Trigonal MgAgI3 from first principles

MgAgI3 was built from MgAgCl3 (R-3; itself a constructed crystal) by replacing Cl by I.

How was it computed?
We optimised the atoms and lattice with plane-wave r2SCAN in our DFT code, keeping the symmetry. We then ran the hybrid HSE06 (Quantum ESPRESSO) on the result. For comparison we relaxed it with PBEsol (our DFT code).

Computing times, on virtual CPUs of a shared AMD EPYC server
Method | k-points | One run
r2SCAN (our DFT code) | 4×4×4 | 52 s on 1 CPU
PBEsol (our DFT code) | 4×4×4 | 32 s on 1 CPU
r2SCAN+D3(BJ) (our DFT code) | 4×4×4 | 34 s on 1 CPU
mTASK (VASP) | 4×4×4 | not given
HSE06 (Quantum ESPRESSO) | 2×2×2 | not given
DD-RSH-CAM (VASP) | 2×2×2 | not given
One run is the wall time to compute the 10-atom cell from scratch, at fixed geometry with those k-points, plus any analysis of its bands, orbitals and charges, which differs between methods. One run of DD-RSH-CAM (VASP) leaves out the run for its permittivity.

An atom moved by 1.3 Å as the cell relaxed, so its bonds may not be those that it was built with. Spin-orbit coupling is left out of the properties listed below, though the crystal holds I. The formation energy's elemental references include the I2 molecule.

Where are the atoms?
The crystal is trigonal (R-3). Its primitive cell in POSCAR format:
MgAgI3
1.0
0 4.3445 -7.1351
3.7624 -2.1722 -7.1351
-3.7624 -2.1722 -7.1351
Mg I Ag
2 6 2
Direct
0.6661 0.6661 0.6661
0.3339 0.3339 0.3339
0.4468 0.7152 0.0785
0.5532 0.2848 0.9215
0.7152 0.0785 0.4468
0.2848 0.9215 0.5532
0.0785 0.4468 0.7152
0.9215 0.5532 0.2848
0.931 0.931 0.931
0.069 0.069 0.069

What is known of its stability?
At 0 K, r2SCAN finds no imaginary vibration at the zone centre, though r2SCAN+D3(BJ) in our DFT code finds a vibration that is very soft or unstable.

What does the calculation predict?
Method | Band gap (eV) | Formation energy (eV/atom) | Volume per atom (Å³) | Mean static permittivity
r2SCAN | 3.26 | −0.983 | 34.99 | 7.1
HSE06 | 3.80 | n/a | n/a | n/a
PBEsol | 2.63 | −0.885 | 33.27 | 7.3

In r2SCAN the gap is nearly direct; the valence edge is mainly I p.